Relaxed surfaces of Sr2Ca2TiMnGe2O12 (P1)

Miller indices refer to the conventional cell with roughly a = 7.6 Å, b = 7.6 Å, c = 7.6 Å, alpha = 89.9°, beta = 90.0°, gamma = 90.0°. A slab's termination, or an adsorbate's site, needn't be the most stable one. Unless it was free, the lattice is the bulk crystal's, which may come from another functional.

A (010) slab (8 Ca, 8 Ge, 4 Mn, 48 O, 8 Sr and 4 Ti atoms), relaxed in r2SCAN with the first 34 atoms held:
80
Lattice="7.5737 0 0 0.0017 7.5975 0 0 0 28.935" pbc="T T F"
O 5.839 2.843 11.599
O 1.737 2.857 11.6
Ge 1.892 0.94 11.713
Ge 5.684 0.94 11.718
Ge 1.897 4.753 11.698
Ge 5.682 4.756 11.703
O 3.795 1.116 11.842
O 0.011 4.859 11.906
O 2.111 6.643 11.904
O 5.465 6.657 11.909
Ca 0.018 2.923 13.493
O 1.692 1.123 13.554
O 5.927 1.154 13.598
Sr 3.803 2.825 13.627
O 2.088 4.645 13.598
O 5.528 4.659 13.556
Sr 0.003 6.689 13.574
Ca 3.776 6.556 13.658
O 3.823 0.76 15.277
O 0.037 4.541 15.301
O 1.752 6.63 15.4
O 5.846 6.684 15.407
Ti 1.9 0.962 15.49
Mn 5.687 0.955 15.491
Mn 1.903 4.75 15.502
Ti 5.685 4.742 15.501
O 3.77 4.92 15.617
O 7.557 1.072 15.66
O 5.485 2.832 15.666
O 2.109 2.885 15.675
Ca 7.569 6.714 17.293
O 5.509 0.851 17.4
Sr 0.016 2.892 17.366
O 1.664 4.964 17.402
O 3.785 0.972 7.776
O 7.57 4.739 7.773
O 1.848 6.645 7.848
O 5.673 6.693 7.855
Ti 1.95 0.917 7.989
Mn 5.658 0.953 8.023
O 7.506 0.968 8.01
O 5.61 2.843 8.029
Ti 5.723 4.77 8.01
O 1.914 2.911 8.057
Mn 1.883 4.749 8.061
O 3.722 4.742 8.116
Ca 7.556 6.705 9.511
Ca 3.795 2.792 9.669
Sr 7.57 2.843 9.721
O 2.03 0.866 9.844
O 5.467 0.874 9.805
O 1.604 4.974 9.828
Sr 3.78 6.609 9.781
O 5.892 4.928 9.86
O 7.558 0.708 11.437
O 3.775 4.552 11.416
O 2.067 0.879 17.434
Ca 3.812 2.787 17.438
O 5.901 4.893 17.434
Sr 3.789 6.647 17.381
O 0.012 0.936 19.072
O 1.945 2.86 19.145
O 3.8 4.74 19.063
O 5.662 2.848 19.157
Ge 1.91 0.941 19.314
Ge 5.698 0.94 19.315
Ge 1.898 4.748 19.304
Ge 5.713 4.746 19.307
O 1.911 6.652 19.381
O 5.702 6.654 19.366
O 3.808 0.9 19.458
O 0.02 4.676 19.483
Ca 0.017 2.735 20.842
Ca 3.806 6.477 20.838
Sr 3.803 2.844 21.076
Sr 0.019 6.668 21.09
O 1.73 1.08 21.151
O 5.88 1.07 21.158
O 2.079 4.735 21.157
O 5.533 4.739 21.154

A (001) slab (8 Ca, 8 Ge, 4 Mn, 48 O, 8 Sr and 4 Ti atoms), relaxed in r2SCAN with the first 36 atoms held:
80
Lattice="7.577 0 0 0.0129 7.5737 0 0 0 29.0151" pbc="T T F"
O 2.769 1.745 11.593
O 6.851 2.11 11.612
Sr 4.808 3.781 11.586
O 6.862 5.465 11.626
O 2.784 5.84 11.647
Sr 0.941 0 11.655
Ca 4.672 7.56 11.673
O 2.653 3.819 13.32
O 6.446 7.567 13.286
O 4.814 2.05 13.423
O 4.779 5.501 13.408
Ti 2.863 1.895 13.522
Ge 6.664 1.894 13.507
Mn 2.87 5.683 13.515
Ge 6.675 5.685 13.507
O 3.043 7.552 13.632
O 0.927 1.69 13.687
O 6.796 3.797 13.683
O 0.978 5.925 13.718
Ca 4.844 3.803 15.297
Sr 4.739 0.008 15.449
O 6.553 1.739 15.424
O 3.051 2.103 15.445
Sr 1.007 3.801 15.388
O 3.049 5.48 15.392
O 6.559 5.841 15.41
Ca 0.866 0.016 15.487
O 2.677 0.032 17.101
O 6.425 3.783 17.109
O 0.978 2.087 17.208
O 0.942 5.527 17.222
Mn 2.881 1.898 17.31
Ge 6.655 1.898 17.32
Ti 2.887 5.68 17.302
Ge 6.666 5.683 17.323
O 6.86 0.013 17.425
O 6.626 1.776 7.833
O 2.984 2.046 7.798
Sr 0.937 3.779 7.849
O 3.035 5.486 7.771
O 6.657 5.834 7.826
Sr 4.746 0.012 7.916
Ca 0.766 0.054 8.135
Ca 4.643 3.727 8.075
O 2.672 0.029 9.497
O 6.447 3.784 9.542
O 0.974 2.066 9.608
O 0.945 5.528 9.632
Ti 2.861 5.687 9.636
Mn 2.852 1.891 9.666
Ge 6.639 1.907 9.716
Ge 6.651 5.677 9.695
O 4.76 1.698 9.848
O 3.003 3.752 9.827
O 6.802 0.018 9.872
O 4.811 5.864 9.858
Ca 1.036 3.793 11.583
O 4.77 1.648 17.538
O 3.015 3.765 17.49
O 4.817 5.895 17.5
O 2.779 1.776 19.243
O 6.856 2.103 19.185
O 6.86 5.471 19.171
Sr 0.955 0 19.297
Sr 4.801 3.783 19.284
O 2.802 5.819 19.282
Ca 1.03 3.8 19.368
Ca 4.728 7.555 19.439
O 6.6 7.548 20.908
Ge 6.682 1.94 21.009
O 2.817 3.827 21.042
O 4.812 5.656 20.993
Ge 6.686 5.658 20.986
Ti 2.836 1.855 21.073
O 4.865 1.931 21.086
Mn 2.848 5.682 21.053
O 6.787 3.822 21.215
O 0.992 5.778 21.218
O 2.967 7.569 21.241
O 0.914 1.835 21.277
